Relaxed crystal structures

Li4CaBi2 (R-3m), relaxed in r2SCAN:
{"group": "R-3m", "cell": {"a": 4.768, "c": 24.794}, "sites": [["Li", "6c", 0, 0, 0.136], ["Li", "6c", 0, 0, 0.4211], ["Ca", "3a", 0, 0, 0], ["Bi", "6c", 0, 0, 0.2529]]}

Li4SrSb2 (R-3m), relaxed in r2SCAN:
{"group": "R-3m", "cell": {"a": 4.719, "c": 25.433}, "sites": [["Li", "6c", 0, 0, 0.1364], ["Li", "6c", 0, 0, 0.4283], ["Sr", "3a", 0, 0, 0], ["Sb", "6c", 0, 0, 0.2479]]}

Li4MgSb2 (R-3m), relaxed in r2SCAN:
{"group": "R-3m", "cell": {"a": 4.629, "c": 22.775}, "sites": [["Li", "6c", 0, 0, 0.1316], ["Li", "6c", 0, 0, 0.3859], ["Mg", "3a", 0, 0, 0], ["Sb", "6c", 0, 0, 0.2566]]}

Li4MgSb2 (R3m), relaxed in r2SCAN:
{"group": "R3m", "cell": {"a": 4.657, "c": 22.898}, "sites": [["Mg", "3a", 0, 0, 0.128], ["Li", "3a", 0, 0, 0.8694], ["Li", "3a", 0, 0, 0.3743], ["Li", "3a", 0, 0, 0.612], ["Li", "3a", 0, 0, -0.0121], ["Sb", "3a", 0, 0, 0.2514], ["Sb", "3a", 0, 0, 0.7439]]}

Li4SrSb2 (P63/mmc), relaxed in r2SCAN:
{"group": "P6_3/mmc", "cell": {"a": 4.686, "c": 17.206}, "sites": [["Li", "4f", "1/3", "2/3", 0.9545], ["Li", "4e", 0, 0, 0.1024], ["Sr", "2d", "2/3", "1/3", 0.25], ["Sb", "4f", "1/3", "2/3", 0.1198]]}

Li4BaSb2 (P63/mmc), relaxed in r2SCAN:
{"group": "P6_3/mmc", "cell": {"a": 4.749, "c": 17.786}, "sites": [["Li", "4f", "1/3", "2/3", 0.9559], ["Li", "4e", 0, 0, 0.0975], ["Ba", "2d", "2/3", "1/3", 0.25], ["Sb", "4f", "1/3", "2/3", 0.1154]]}

Li4CaSb2 (P63/mmc), relaxed in r2SCAN:
{"group": "P6_3/mmc", "cell": {"a": 4.624, "c": 16.68}, "sites": [["Li", "4f", "1/3", "2/3", 0.9537], ["Li", "4e", 0, 0, 0.1085], ["Ca", "2d", "2/3", "1/3", 0.25], ["Sb", "4f", "1/3", "2/3", 0.1243]]}

Li4SrBi2 (P63/mmc), relaxed in r2SCANh:
{"group": "P6_3/mmc", "cell": {"a": 4.769, "c": 17.475}, "sites": [["Li", "4f", "1/3", "2/3", 0.9552], ["Li", "4e", 0, 0, 0.1024], ["Sr", "2d", "2/3", "1/3", 0.25], ["Bi", "4f", "1/3", "2/3", 0.1212]]}

Li4MgSb2 (P3m1), relaxed in r2SCAN:
{"group": "P3m1", "cell": {"a": 4.66, "c": 8.26}, "sites": [["Sb", "1b", "1/3", "2/3", 0.25], ["Sb", "1c", "2/3", "1/3", 0.7348], ["Li", "1a", 0, 0, 0.2668], ["Li", "1c", "2/3", "1/3", 0.3992], ["Li", "1c", "2/3", "1/3", 0.0749], ["Mg", "1b", "1/3", "2/3", 0.6047], ["Li", "1a", 0, 0, 0.8201]]}

Li4SrP2 (P63/mmc), relaxed in r2SCAN:
{"group": "P6_3/mmc", "cell": {"a": 4.257, "c": 15.901}, "sites": [["Li", "4f", "1/3", "2/3", 0.9559], ["Li", "4e", 0, 0, 0.1021], ["Sr", "2d", "2/3", "1/3", 0.25], ["P", "4f", "1/3", "2/3", 0.117]]}

Li4CaAs2 (P63/mmc), relaxed in r2SCAN:
{"group": "P6_3/mmc", "cell": {"a": 4.324, "c": 31.141}, "sites": [["Li", "4f", "2/3", "1/3", 0.0666], ["Li", "4e", 0, 0, 0.1012], ["Li", "4f", "1/3", "2/3", 0.1463], ["Li", "4f", "2/3", "1/3", 0.1782], ["Ca", "2a", 0, 0, 0], ["Ca", "2c", "1/3", "2/3", 0.25], ["As", "4f", "1/3", "2/3", 0.0615], ["As", "4e", 0, 0, 0.1858]]}
